Relaxed point defects in Hg2ZnS3 (Cmc21)

Each is one defect in a periodic cell, named by the atoms that it adds and removes. Nearby atoms may have rearranged, and its site needn't be the most stable one. Unless it was free, the lattice is the bulk crystal's, which may come from another functional.

S in place of one Hg atom (Hg15S25Zn8, charge +2), relaxed in r2SCAN:
48
Lattice="0 7.0347 -6.6259 0 7.0347 6.6259 12.163 0 0" pbc="T T T"
S 2.18 8.286 -4.458
S 6.196 7.955 -4.21
S 4.265 4.705 -4.056
S 10.294 8.251 -4.139
S 8.002 4.746 -4.04
Hg 2.015 5.431 -3.343
Hg 4.388 9.428 -3.304
Hg 8.165 9.373 -3.268
Zn 11.889 9.606 -3.307
Zn 6.136 5.846 -3.237
Hg 10.151 5.865 -3.235
S 12.145 2.585 -1.001
S 12.148 9.556 -1.031
S 6.079 13.038 -0.968
S 6.112 5.965 -0.921
S 1.841 5.814 -0.844
S 4.189 9.231 -0.77
S 10.25 12.809 -0.76
S 7.922 2.222 -0.713
S 10.239 5.802 -0.715
S 7.971 9.309 -0.729
S 1.914 12.743 -0.649
S 4.039 2.143 -0.487
Hg 10.271 1.202 -0.113
Hg 4.134 11.689 -0.052
Zn 12.126 4.653 -0.034
Zn 6.117 8.123 -0.016
Hg 10.162 8.234 0.022
Hg 1.938 8.262 -0.046
Hg 8.064 11.742 0.037
Zn 12.112 11.663 -0.017
Zn 6.167 0.988 0.118
Hg 8.101 4.627 0.083
Hg 4.016 5.102 0.145
S 2.339 1.281 0.169
S 0.054 4.567 2.308
S 6.117 8.019 2.344
S 12.098 11.566 2.315
S 1.806 8.258 2.533
S 4.158 4.802 2.624
S 7.995 4.766 2.616
S 10.253 8.298 2.569
Hg 4.037 9.247 2.946
Zn 6.102 5.906 3.32
Hg 10.208 5.875 3.308
Zn 12.098 9.467 3.331
Hg 8.074 9.369 3.373
Hg 1.927 5.874 3.488

S in place of one Hg atom (Hg15S25Zn8), loosely relaxed in r2SCAN:
48
Lattice="0 7.0347 -6.6259 0 7.0347 6.6259 12.163 0 0" pbc="T T T"
S 6.148 8.031 -4.334
S 1.893 8.03 -4.178
S 4.225 4.755 -4.081
S 7.991 4.773 -4.068
S 10.257 8.305 -4.1
Hg 4.121 9.309 -3.507
Zn 0 9.39 -3.392
Zn 6.1 5.925 -3.33
Hg 10.175 5.878 -3.281
Hg 8.06 9.409 -3.318
Hg 1.956 5.494 -3.177
S 12.076 2.698 -1.049
S 6.104 6.084 -0.999
S 0.089 9.552 -1.048
S 4.145 9.319 -0.867
S 8.02 2.295 -0.791
S 7.958 9.383 -0.761
S 10.308 12.847 -0.785
S 1.969 5.83 -0.69
S 10.299 5.883 -0.733
S 4.139 2.243 -0.635
S 1.941 12.868 -0.459
Zn 6.102 1.245 -0.059
Hg 10.296 1.26 -0.062
Hg 8.099 4.729 -0.076
Zn 6.055 8.213 -0.068
Hg 10.187 8.333 -0.067
Hg 4.219 4.638 -0.019
Zn 0.033 4.721 -0.008
Zn 12.145 11.647 -0.034
Hg 4.377 11.681 -0.007
Hg 8.101 11.839 0.004
Hg 2.002 8.256 0.139
S 1.426 0.661 0.394
S 6.067 8.046 2.275
S 12.098 11.555 2.299
S 0.094 4.521 2.359
S 7.979 4.798 2.512
S 10.269 8.263 2.503
S 4.158 4.786 2.612
S 1.931 8.42 2.657
Hg 10.21 5.816 3.273
Zn 6.09 5.928 3.269
Hg 2.011 6.005 3.255
Hg 8.071 9.333 3.276
Zn 12.078 9.462 3.317
Hg 4.299 9.396 3.538
S 6.14 6.122 5.606

S in place of one Hg atom (Hg15S25Zn8, charge +1, atomic moments summing to 0.7 μB), loosely relaxed in r2SCAN:
48
Lattice="0 7.0347 -6.6259 0 7.0347 6.6259 12.163 0 0" pbc="T T T"
S 6.209 7.974 -4.178
S 10.347 8.242 -4.16
S 4.239 4.753 -4.06
S 2.146 8.36 -4.117
S 7.994 4.736 -4.041
Zn 0.016 9.455 -3.454
Hg 1.976 5.634 -3.389
Hg 10.189 5.842 -3.31
Hg 8.244 9.366 -3.286
Zn 6.135 5.85 -3.239
Hg 4.489 9.504 -3.177
S 12.106 2.547 -1.058
S 12.144 9.489 -1.108
S 6.099 5.975 -0.918
S 6.037 13.055 -0.943
S 1.837 5.793 -0.846
S 10.225 5.782 -0.768
S 10.228 12.759 -0.778
S 7.914 2.205 -0.704
S 4.193 9.256 -0.676
S 7.967 9.305 -0.744
S 1.814 12.779 -0.699
S 4.061 2.261 -0.273
Hg 10.283 1.151 -0.129
Zn 12.11 4.613 -0.09
Zn 12.117 11.585 -0.091
Hg 3.998 11.773 -0.074
Zn 6.125 8.12 0.005
Hg 1.894 8.231 -0.033
Hg 10.165 8.209 -0.026
Hg 8.019 11.743 0.028
Zn 6.119 1.023 0.134
Hg 8.095 4.623 0.06
Hg 4.017 4.995 0.106
S 2.37 1.416 0.425
S 0.022 4.53 2.253
S 12.127 11.542 2.26
S 6.123 8.041 2.365
S 1.824 8.231 2.539
S 10.259 8.266 2.526
S 4.167 4.826 2.634
S 7.966 4.764 2.606
Hg 4.023 9.31 2.849
Hg 10.21 5.828 3.29
Zn 6.09 5.932 3.343
Zn 12.107 9.455 3.29
Hg 8.114 9.36 3.384
Hg 1.893 5.799 3.461

One Zn vacancy (Hg16S24Zn7), relaxed in r2SCAN:
47
Lattice="0 7.0347 -6.6259 0 7.0347 6.6259 12.163 0 0" pbc="T T T"
S 5.943 8.05 -4.292
S 1.52 9.168 -4.197
S 4.212 4.722 -4.14
S 7.993 4.833 -4.027
S 10.335 8.368 -3.943
Hg 4.003 9.471 -3.408
Zn 6.053 5.922 -3.322
Hg 8.061 9.162 -3.337
Hg 1.988 5.285 -3.164
Hg 10.177 6.007 -3.211
S 0.005 9.597 -1.101
S 12.067 2.435 -1.048
S 6.133 6.035 -0.99
S 4.167 2.264 -0.764
S 4.181 9.269 -0.817
S 7.972 2.265 -0.73
S 1.949 5.823 -0.746
S 7.984 9.273 -0.749
S 10.291 12.809 -0.664
S 1.899 12.867 -0.724
S 10.404 5.739 -0.627
Hg 10.309 8.285 -0.111
Hg 4.116 11.72 -0.132
Zn 6.065 1.135 -0.017
Hg 1.904 1.215 0.04
Zn 0.161 4.489 -0.039
Hg 4.168 4.71 0
Hg 8.149 4.739 -0.028
Zn 6.085 8.161 -0.029
Hg 1.872 8.409 -0.026
Zn 0.056 11.595 -0.016
Hg 8.061 11.678 0.04
Hg 10.123 1.177 0.221
S 0.493 3.944 2.275
S 6.131 8.05 2.321
S 12.09 11.538 2.34
S 4.255 4.885 2.548
S 1.87 8.238 2.55
S 10.23 8.27 2.507
S 7.976 4.687 2.562
Hg 1.956 5.808 3.292
Zn 6.155 5.935 3.309
Hg 4.127 9.267 3.304
Hg 8.052 9.442 3.339
Zn 12.118 9.377 3.271
Hg 9.785 6.06 3.554
S 6.129 6.042 5.65

One Zn vacancy (Hg16S24Zn7, charge +2), loosely relaxed in r2SCAN:
47
Lattice="0 7.0347 -6.6259 0 7.0347 6.6259 12.163 0 0" pbc="T T T"
S 6.267 8.007 -4.291
S 10.467 8.43 -4.251
S 0.013 4.541 -4.215
S 4.257 4.729 -4.069
S 7.99 4.801 -4.089
S 0.142 9.342 -4.134
Zn 6.111 5.908 -3.261
Hg 8.257 9.39 -3.176
Hg 4.699 9.526 -3.154
Hg 2.09 5.304 -3.051
Hg 10.152 5.577 -3.116
S 12.056 2.563 -1.05
S 6.074 6.046 -0.955
S 12.156 9.669 -0.963
S 7.872 2.354 -0.809
S 4.151 2.294 -0.669
S 1.896 5.858 -0.661
S 10.259 5.914 -0.677
S 4.153 9.285 -0.73
S 7.977 9.28 -0.685
S 10.271 12.813 -0.668
S 1.89 12.833 -0.633
Hg 1.895 1.245 -0.45
Hg 10 1.202 -0.178
Zn 12.14 4.682 -0.114
Zn 6.066 1.132 -0.004
Hg 4.125 4.769 0.035
Hg 8.087 4.765 -0.001
Zn 6.051 8.156 0.008
Hg 4.151 11.738 -0.022
Hg 8.017 11.741 -0.045
Hg 1.811 8.396 0.054
Hg 10.305 8.438 0.056
Zn 12.161 11.669 0.085
S 12.04 4.348 2.227
S 6.085 8.023 2.334
S 7.909 4.732 2.557
S 4.117 4.753 2.601
S 1.888 8.176 2.62
S 10.257 8.214 2.596
Hg 8.056 9.374 3.246
Zn 12.144 9.379 3.246
Zn 6.037 5.92 3.301
Hg 1.885 5.709 3.44
Hg 4.137 9.276 3.351
Hg 9.978 5.841 3.468
S 6.071 6.062 5.639

One Zn vacancy (Hg16S24Zn7, charge +1, atomic moments summing to 0.7 μB), relaxed in r2SCAN:
47
Lattice="0 7.0347 -6.6259 0 7.0347 6.6259 12.163 0 0" pbc="T T T"
S 5.97 8.032 -4.288
S 1.628 9.324 -4.325
S 4.216 4.717 -4.076
S 7.984 4.835 -4.035
S 10.388 8.396 -3.949
Zn 6.068 5.921 -3.289
Hg 8.09 9.15 -3.313
Hg 1.955 5.239 -3.189
Hg 10.148 6.027 -3.239
Hg 4.264 9.555 -3.205
S 0.01 9.58 -1.166
S 11.992 2.413 -1.063
S 6.127 6.025 -0.965
S 1.916 5.811 -0.756
S 4.14 2.261 -0.735
S 7.935 2.252 -0.74
S 10.338 5.75 -0.659
S 4.161 9.252 -0.717
S 7.98 9.261 -0.743
S 10.276 12.797 -0.673
S 1.902 12.799 -0.641
Hg 1.867 1.21 -0.199
Zn 0.072 4.514 -0.19
Hg 10.318 8.29 -0.138
Zn 6.045 1.114 -0.01
Hg 4.145 4.731 -0.041
Hg 8.117 4.702 0.011
Zn 6.101 8.143 0
Hg 1.812 8.382 -0.014
Zn 0.002 11.552 -0.023
Hg 4.182 11.714 -0.034
Hg 8.054 11.659 0.036
Hg 10.023 1.133 0.252
S 0.664 4.013 2.153
S 6.128 8.037 2.342
S 12.053 11.529 2.33
S 4.252 4.868 2.534
S 1.855 8.252 2.547
S 10.206 8.271 2.47
S 7.976 4.666 2.581
Zn 6.161 5.919 3.309
Hg 4.136 9.257 3.309
Zn 12.079 9.37 3.251
Hg 8.051 9.459 3.33
Hg 2.107 5.909 3.469
Hg 9.753 6.1 3.558
S 6.12 6.029 5.652

One Zn vacancy (Hg16S24Zn7, charge +4), loosely relaxed in r2SCAN:
47
Lattice="0 7.0347 -6.6259 0 7.0347 6.6259 12.163 0 0" pbc="T T T"
S 6.2 8.027 -4.369
S 12.139 4.558 -4.209
S 10.236 8.151 -4.173
S 4.268 4.8 -4.083
S 7.936 4.775 -4.11
S 0.053 8.822 -3.973
Zn 6.126 5.959 -3.297
Hg 8.081 9.463 -3.299
Hg 2.08 5.364 -3.167
Hg 10.06 5.707 -3.225
Hg 4.631 9.498 -3.192
S 0.033 10.383 -2.758
S 12.025 2.488 -1.007
S 6.095 6.116 -1.002
S 4.205 2.326 -0.769
S 7.888 2.353 -0.842
S 4.185 9.388 -0.763
S 7.94 9.363 -0.799
S 0.009 9.658 -0.787
S 1.932 5.812 -0.691
S 10.249 5.844 -0.705
S 10.267 12.809 -0.734
S 1.927 12.919 -0.583
Zn 12.158 4.691 -0.55
Hg 1.98 1.369 -0.443
Zn 6.072 1.13 -0.078
Hg 9.926 1.158 -0.146
Hg 8.013 4.745 -0.069
Hg 4.221 4.753 -0.063
Zn 6.067 8.21 -0.03
Hg 2.079 8.252 -0.026
Hg 10.035 8.262 -0.034
Hg 4.218 11.842 0.004
Hg 8.002 11.784 -0.016
Zn 0.014 11.842 0.124
S 6.078 8.015 2.277
S 4.145 4.734 2.507
S 7.971 4.785 2.486
S 1.889 8.303 2.538
S 10.25 8.337 2.49
Zn 6.054 5.902 3.222
Hg 4.186 9.365 3.245
Hg 7.985 9.389 3.227
Zn 12.128 9.402 3.269
Hg 9.786 6.136 3.478
Hg 2.366 6.073 3.582
S 6.103 6.08 5.554

One Zn vacancy (Hg16S24Zn7, charge +3, atomic moments summing to 0.7 μB), loosely relaxed in r2SCAN:
47
Lattice="0 7.0347 -6.6259 0 7.0347 6.6259 12.163 0 0" pbc="T T T"
S 0.019 4.536 -4.255
S 6.206 7.998 -4.307
S 10.406 8.521 -4.171
S 4.249 4.754 -4.069
S 7.964 4.792 -4.096
S 12.126 9.495 -3.801
Zn 6.109 5.916 -3.256
Hg 8.075 9.435 -3.206
Hg 2.077 5.294 -3.057
Hg 10.14 5.448 -3.121
Hg 4.636 9.502 -3.148
S 12.117 2.517 -1.01
S 6.088 6.044 -0.958
S 0.03 9.621 -0.925
S 7.924 2.326 -0.779
S 4.205 2.298 -0.723
S 10.267 5.853 -0.691
S 4.177 9.291 -0.722
S 7.982 9.272 -0.712
S 1.909 12.8 -0.66
S 10.25 12.806 -0.667
S 1.886 5.795 -0.645
Hg 2.005 1.2 -0.498
Hg 10.068 1.186 -0.215
Zn 12.13 4.632 -0.085
Zn 6.088 1.118 -0.019
Hg 4.155 4.747 0.003
Hg 8.066 4.747 0.009
Zn 6.07 8.144 0.007
Hg 1.92 8.296 0.004
Hg 10.261 8.357 -0.014
Hg 4.175 11.747 -0.003
Hg 7.992 11.718 -0.038
Zn 12.157 11.703 0.033
S 11.998 4.455 2.316
S 6.091 8.014 2.326
S 10.25 8.279 2.549
S 4.139 4.729 2.565
S 7.912 4.768 2.555
S 1.889 8.224 2.583
Zn 6.027 5.919 3.298
Hg 4.166 9.309 3.296
Hg 8.023 9.376 3.27
Zn 12.145 9.391 3.255
Hg 2.037 5.823 3.428
Hg 9.93 5.958 3.464
S 6.076 6.052 5.63

One Zn vacancy (Hg32S48Zn15, charge -2), relaxed in r2SCAN:
95
Lattice="12.163 -7.0347 0 -12.163 -7.0347 0 0 -7.0347 -13.2519" pbc="T T T"
Hg -8.074 -16.36 -13.241
Hg -4.114 -16.396 -13.212
Hg 4.107 -16.396 -13.212
Hg 8.067 -16.362 -13.244
Hg -1.975 -12.875 -13.239
Hg 1.969 -12.875 -13.232
Hg -1.94 -19.87 -13.123
Hg 1.934 -19.873 -13.113
S -0.001 -16.725 -10.974
S -6.085 -13.06 -10.927
S 6.079 -13.059 -10.927
S -0.007 -9.526 -10.918
S -4.193 -16.339 -10.659
S 4.185 -16.344 -10.659
S -1.897 -12.825 -10.67
S 1.885 -12.824 -10.666
S -4.185 -9.289 -10.675
S 4.173 -9.289 -10.674
S -10.409 -12.723 -10.638
S 10.402 -12.715 -10.643
Hg -1.846 -15.36 -10.044
Hg 1.843 -15.361 -10.037
Zn -6.082 -15.19 -9.956
Zn 6.069 -15.189 -9.956
Hg -8.176 -11.839 -10.015
Hg 4.105 -11.75 -9.957
Hg 8.168 -11.832 -10.016
Hg -4.115 -11.748 -9.954
Zn -0.009 -11.644 -9.963
Hg -1.981 -8.076 -10.025
Hg 1.964 -8.083 -10.019
S 0 -4.455 -7.697
S -0.004 -11.519 -7.616
S -6.093 -8.026 -7.607
S 6.088 -8.026 -7.607
S -1.871 -15.322 -7.413
S 1.87 -15.32 -7.409
S -7.979 -11.825 -7.398
S -4.195 -11.791 -7.373
S 4.192 -11.792 -7.375
S 7.977 -11.826 -7.398
S -1.891 -8.244 -7.403
S 1.889 -8.245 -7.399
Hg -1.97 -12.889 -6.683
Hg 1.965 -12.884 -6.681
Hg -8.092 -9.38 -6.697
Zn -0.003 -9.375 -6.671
Hg 8.09 -9.38 -6.7
Hg -4.076 -9.319 -6.675
Hg 4.074 -9.321 -6.674
Hg -1.858 -5.74 -6.699
Hg 1.857 -5.741 -6.698
Zn -0.001 -16.512 -6.619
Zn -6.093 -12.931 -6.638
Zn 6.091 -12.93 -6.638
S -0.002 -9.542 -4.319
S -6.084 -6.022 -4.29
S 6.081 -6.023 -4.29
S -0.001 -2.495 -4.268
S -1.89 -12.803 -4.096
S 1.885 -12.801 -4.094
S -7.98 -9.283 -4.091
S -4.199 -9.289 -4.085
S 4.192 -9.292 -4.084
S 7.974 -9.281 -4.094
S -1.891 -5.768 -4.08
S 1.887 -5.767 -4.079
Hg -4.093 -11.738 -3.318
Zn -0.003 -11.666 -3.327
Hg 4.091 -11.74 -3.314
Hg -10.186 -8.207 -3.308
Zn -6.09 -8.156 -3.329
Hg -1.975 -8.217 -3.346
Hg 1.97 -8.216 -3.347
Zn 6.081 -8.157 -3.33
Hg 10.182 -8.209 -3.311
Hg -4.092 -4.696 -3.332
Hg 4.089 -4.699 -3.329
Zn -0.002 -4.634 -3.325
S 0 -11.539 -1.013
S -6.083 -8.031 -0.985
S 6.075 -8.032 -0.986
S -0.002 -4.507 -0.977
S -4.176 -11.807 -0.758
S 4.167 -11.809 -0.756
S -10.28 -8.254 -0.75
S -1.907 -8.281 -0.778
S 1.903 -8.28 -0.779
S 10.274 -8.254 -0.752
S -4.195 -4.754 -0.751
S 4.187 -4.753 -0.749
Zn -0.001 -9.404 0.001
Zn -6.095 -5.897 -0.017
Zn 6.087 -5.898 -0.017
Zn -0.004 -2.375 -0.003

One Zn vacancy (Hg32S48Zn15, charge -1, atomic moments summing to 0.8 μB), relaxed in r2SCAN:
95
Lattice="12.163 -7.0347 0 -12.163 -7.0347 0 0 -7.0347 -13.2519" pbc="T T T"
Hg -8.068 -16.374 -13.246
Hg -4.105 -16.394 -13.215
Zn 0.004 -16.445 -13.236
Hg 4.112 -16.393 -13.222
Hg 8.076 -16.373 -13.244
Hg -1.964 -12.879 -13.238
Hg 1.975 -12.876 -13.236
Hg -1.934 -19.883 -13.135
Hg 1.938 -19.871 -13.125
S 0.002 -16.748 -10.962
S -6.088 -13.068 -10.927
S 6.106 -13.065 -10.926
S 0.01 -9.543 -10.914
S -4.178 -16.358 -10.661
S 4.186 -16.341 -10.667
S -1.883 -12.847 -10.669
S 1.901 -12.847 -10.667
S -4.173 -9.298 -10.675
S 4.188 -9.296 -10.678
S -10.382 -12.747 -10.638
S 10.414 -12.749 -10.646
Hg -1.844 -15.373 -10.029
Hg 1.839 -15.372 -10.025
Zn -6.066 -15.198 -9.957
Zn 6.081 -15.197 -9.96
Hg -8.145 -11.807 -9.981
Hg -4.102 -11.764 -9.955
Hg 4.119 -11.761 -9.957
Hg 8.184 -11.84 -9.995
Zn 0.01 -11.67 -9.966
Hg -1.958 -8.119 -9.997
Hg 1.971 -8.119 -9.996
S 0.009 -4.475 -7.702
S 0.006 -11.542 -7.619
S -6.082 -8.041 -7.611
S 6.096 -8.043 -7.61
S -1.865 -15.331 -7.41
S 1.881 -15.327 -7.408
S -7.973 -11.827 -7.383
S -4.187 -11.803 -7.375
S 4.206 -11.803 -7.376
S 7.991 -11.832 -7.393
S -1.876 -8.26 -7.389
S 1.893 -8.257 -7.388
Hg -1.962 -12.896 -6.665
Hg 1.976 -12.888 -6.666
Hg -8.083 -9.374 -6.675
Zn 0.011 -9.407 -6.655
Hg 8.098 -9.382 -6.685
Hg -4.072 -9.331 -6.66
Hg 4.086 -9.333 -6.659
Hg -1.85 -5.757 -6.681
Hg 1.865 -5.755 -6.68
Zn 0.011 -16.527 -6.632
Zn -6.081 -12.952 -6.645
Zn 6.102 -12.949 -6.642
S 0.007 -9.552 -4.308
S -6.073 -6.028 -4.292
S 6.089 -6.03 -4.293
S 0.009 -2.51 -4.28
S -1.88 -12.815 -4.085
S 1.897 -12.815 -4.086
S -7.969 -9.291 -4.08
S -4.187 -9.302 -4.074
S 4.201 -9.3 -4.074
S 7.983 -9.294 -4.087
S -1.877 -5.775 -4.075
S 1.897 -5.777 -4.076
Hg -4.091 -11.754 -3.311
Hg 4.104 -11.752 -3.307
Zn 0.011 -11.675 -3.323
Hg -10.185 -8.227 -3.305
Zn -6.073 -8.158 -3.328
Hg -1.966 -8.225 -3.336
Hg 1.978 -8.227 -3.336
Zn 6.094 -8.162 -3.331
Hg 10.195 -8.227 -3.311
Hg -4.086 -4.71 -3.324
Hg 4.103 -4.71 -3.324
Zn 0.013 -4.639 -3.319
S 0.007 -11.547 -1.003
S -6.075 -8.042 -0.983
S 6.087 -8.042 -0.985
S 0.007 -4.516 -0.972
S -1.898 -8.288 -0.767
S 1.906 -8.286 -0.767
S -4.16 -11.813 -0.748
S 4.174 -11.814 -0.745
S -10.27 -8.259 -0.741
S 10.283 -8.269 -0.747
S -4.185 -4.766 -0.747
S 4.2 -4.767 -0.746
Zn -6.086 -5.908 -0.02
Zn 6.103 -5.91 -0.019
Zn 0.009 -2.384 -0.001

Zn in place of one S atom (Hg16S23Zn9, charge -2), relaxed in r2SCAN:
48
Lattice="0 7.0347 -6.6259 0 7.0347 6.6259 12.163 0 0" pbc="T T T"
S 5.987 8.06 -4.448
S 7.902 4.749 -4.108
S 10.053 8.213 -4.03
S 3.979 4.925 -3.949
Hg 1.006 6.882 -3.527
Zn 5.982 5.905 -3.44
Hg 10.184 5.675 -3.333
Hg 7.852 9.335 -3.306
Zn 11.957 9.274 -3.196
Hg 2.572 9.359 -2.794
S 6.182 6.109 -1.083
S 0.177 2.418 -0.925
S 1.734 5.808 -0.879
S 12.123 9.452 -0.86
S 8.175 2.208 -0.767
S 4.479 2.43 -0.842
S 1.81 12.776 -0.773
S 10.233 5.679 -0.735
S 7.994 9.284 -0.738
S 10.252 12.766 -0.728
Hg 3.988 4.932 -0.495
S 4.201 9.254 -0.519
Zn 6.249 1.089 -0.19
Hg 7.99 11.762 -0.063
Hg 10.423 1.161 0.027
Zn 12.156 4.528 -0.015
Hg 7.959 4.637 -0.018
Hg 10.177 8.115 0.04
Zn 6.118 8.16 0.048
Zn 12.135 11.583 0.033
Hg 3.924 11.684 0.164
Hg 2.042 8.033 0.273
Hg 2.201 1.073 0.674
Zn 4.146 2.442 1.749
S 4.327 4.776 2.208
S 12.161 4.337 2.343
S 12.147 11.399 2.344
S 6.106 8.017 2.382
S 8.007 4.746 2.559
S 10.298 8.202 2.615
S 1.941 8.099 2.769
Hg 4.078 9.502 3.163
Hg 10.282 5.754 3.322
Zn 6.097 5.86 3.268
Hg 8.076 9.337 3.3
Hg 2.18 5.455 3.395
Zn 0.056 9.337 3.38
S 5.98 5.966 5.597

Zn in place of one S atom (Hg16S23Zn9), loosely relaxed in r2SCAN:
48
Lattice="0 7.0347 -6.6259 0 7.0347 6.6259 12.163 0 0" pbc="T T T"
S 6.092 8.095 -4.277
S 7.967 4.82 -4.081
S 10.259 8.206 -4.098
S 4.096 4.898 -3.955
Hg 1.777 6.436 -3.796
Hg 10.274 5.703 -3.324
Zn 6.069 5.945 -3.342
Hg 8.085 9.333 -3.276
Zn 11.855 9.594 -3.277
Hg 2.616 9.262 -2.753
S 1.735 5.793 -1.124
S 6.071 6.012 -0.999
S 0 9.418 -1.004
S 6.049 13.033 -0.966
S 0.038 2.412 -0.913
S 7.92 2.262 -0.766
S 10.207 5.714 -0.757
S 1.822 12.718 -0.818
S 10.269 12.75 -0.752
S 7.958 9.25 -0.721
Hg 3.949 4.658 -0.617
S 4.124 9.27 -0.316
S 3.946 2.157 -0.245
Hg 10.113 1.154 -0.078
Zn 12.124 4.577 -0.106
Zn 6.059 1.09 -0.033
Zn 6.069 8.103 0.041
Hg 10.162 8.153 0.008
Zn 12.147 11.533 -0.026
Hg 8.04 11.707 -0.016
Hg 4.026 11.825 0.05
Hg 7.985 4.684 0.074
Hg 1.975 7.855 0.251
Hg 1.498 0.955 0.675
Zn 4.388 2.621 2.022
S 0.063 4.521 2.248
S 4.361 4.91 2.233
S 0.029 11.434 2.31
S 6.183 8.03 2.414
S 8.045 4.76 2.618
S 10.303 8.287 2.572
S 1.919 8.129 2.74
Hg 4.089 9.44 2.752
Zn 6.137 5.896 3.341
Hg 10.278 5.867 3.31
Hg 8.11 9.429 3.294
Hg 2.245 5.515 3.387
Zn 0.064 9.37 3.359

Zn in place of one S atom (Hg16S23Zn9, charge +2), loosely relaxed in r2SCAN:
48
Lattice="0 7.0347 -6.6259 0 7.0347 6.6259 12.163 0 0" pbc="T T T"
Hg 2.058 8.073 -5.645
S 6.167 7.924 -4.397
S 10.302 8.197 -4.158
S 4.235 4.713 -4.112
S 7.972 4.711 -4.077
Zn 6.099 5.847 -3.313
Hg 8.136 9.226 -3.306
Hg 1.994 5.286 -3.245
Hg 10.125 5.789 -3.227
Hg 4.633 9.362 -3.176
Zn 11.669 9.687 -3.208
S 0.173 2.418 -0.996
S 6.087 5.997 -0.992
S 12.15 9.537 -0.998
S 4.12 2.123 -0.765
S 8.012 2.181 -0.795
S 1.929 5.669 -0.776
S 4.155 9.256 -0.752
S 7.952 9.255 -0.771
S 10.28 5.738 -0.704
S 10.255 12.776 -0.748
S 1.893 12.904 -0.465
Hg 10.316 1.238 -0.158
Hg 1.928 8.073 -0.153
Zn 6.074 1.099 -0.141
Hg 4.231 4.537 -0.104
Zn 12.144 4.521 -0.076
Hg 8.062 4.611 -0.102
Hg 4.155 11.714 -0.057
Zn 6.072 8.103 -0.01
Hg 10.15 8.183 -0.024
Zn 12.145 11.642 -0.018
Hg 8.043 11.701 -0.001
Zn 2.139 3.289 2.084
S 0.212 4.528 2.332
S 6.064 7.925 2.303
S 12.072 11.53 2.319
S 1.897 8.395 2.406
S 7.92 4.635 2.494
S 10.272 8.258 2.523
S 3.972 4.699 2.581
Zn 6.081 5.822 3.263
Hg 8.014 9.308 3.275
Zn 12.128 9.408 3.331
Hg 9.801 5.997 3.424
Hg 4.189 9.296 3.363
Hg 1.896 6.414 3.79
S 6.089 5.97 5.578

Zn in place of one S atom (Hg16S23Zn9, charge -1, atomic moments summing to 0.6 μB), relaxed in r2SCAN:
48
Lattice="0 7.0347 -6.6259 0 7.0347 6.6259 12.163 0 0" pbc="T T T"
S 6.005 8.055 -4.367
S 7.931 4.778 -4.102
S 10.169 8.196 -4.049
S 4.01 4.887 -3.89
Hg 1.26 6.789 -3.706
Zn 6.014 5.892 -3.387
Hg 10.229 5.661 -3.327
Hg 7.946 9.295 -3.28
Zn 11.954 9.398 -3.246
Hg 2.616 9.343 -2.854
S 1.684 5.855 -0.983
S 6.165 6.058 -1.033
S 5.968 12.97 -0.985
S 0.095 2.439 -0.927
S 0.006 9.433 -0.938
S 8.036 2.194 -0.767
S 1.859 12.702 -0.785
S 10.198 5.687 -0.745
S 7.982 9.261 -0.716
S 10.264 12.754 -0.745
S 4.204 2.318 -0.582
Hg 3.936 4.996 -0.515
S 4.192 9.223 -0.535
Zn 6.14 1.041 -0.121
Zn 12.13 4.572 -0.053
Hg 8.011 11.745 -0.058
Hg 10.297 1.158 -0.02
Hg 7.982 4.609 0.041
Hg 10.19 8.132 0
Zn 12.142 11.562 -0.003
Zn 6.102 8.131 0.079
Hg 3.968 11.637 0.215
Hg 2.057 8.015 0.287
Hg 1.988 1.038 0.532
Zn 4.299 2.584 1.821
S 4.339 4.887 2.196
S 0.015 4.415 2.301
S 0.002 11.405 2.314
S 6.123 8.033 2.431
S 8.012 4.725 2.601
S 10.306 8.232 2.58
S 1.944 8.116 2.781
Hg 4.09 9.467 3.133
Hg 10.26 5.801 3.31
Zn 6.118 5.874 3.321
Hg 8.12 9.382 3.289
Hg 2.183 5.483 3.384
Zn 0.055 9.353 3.371

Zn in place of one S atom (Hg16S23Zn9, charge +1, atomic moments summing to 0.7 μB), relaxed in r2SCAN:
48
Lattice="0 7.0347 -6.6259 0 7.0347 6.6259 12.163 0 0" pbc="T T T"
S 6.101 8.073 -4.282
S 7.947 4.814 -4.073
S 10.255 8.225 -4.061
S 4.1 4.856 -3.983
Hg 1.793 6.336 -3.92
Zn 6.053 5.92 -3.311
Hg 10.187 5.755 -3.241
Hg 8.07 9.344 -3.219
Zn 11.797 9.625 -3.19
Hg 2.498 8.973 -2.999
S 1.707 5.848 -1.03
S 6.12 6.006 -0.973
S 6.021 13.004 -0.981
S 0.098 2.43 -0.866
S 12.16 9.452 -0.941
S 7.963 2.212 -0.773
S 10.214 5.699 -0.697
S 4.135 9.206 -0.743
S 7.969 9.271 -0.682
S 1.883 12.628 -0.725
S 10.264 12.792 -0.734
Hg 3.914 4.963 -0.382
S 4.085 2.268 -0.339
Zn 6.116 1.03 -0.038
Hg 10.197 1.193 -0.027
Zn 12.16 4.596 -0.044
Zn 6.054 8.129 0.006
Hg 10.161 8.134 0.033
Zn 12.092 11.567 0.011
Hg 8.047 11.748 -0.013
Hg 8.007 4.606 0.082
Hg 4.147 11.59 0.067
Hg 2.043 8.022 0.238
Hg 1.934 0.928 0.258
Zn 4.501 2.631 1.965
S 0 4.536 2.315
S 4.24 4.842 2.365
S 6.101 8.04 2.376
S 12.152 11.518 2.351
S 7.997 4.76 2.621
S 10.313 8.337 2.598
S 1.919 8.189 2.745
Hg 4.096 9.434 3.011
Zn 6.09 5.896 3.319
Hg 10.181 5.924 3.337
Hg 8.08 9.421 3.29
Hg 2.049 5.634 3.399
Zn 0.057 9.43 3.412
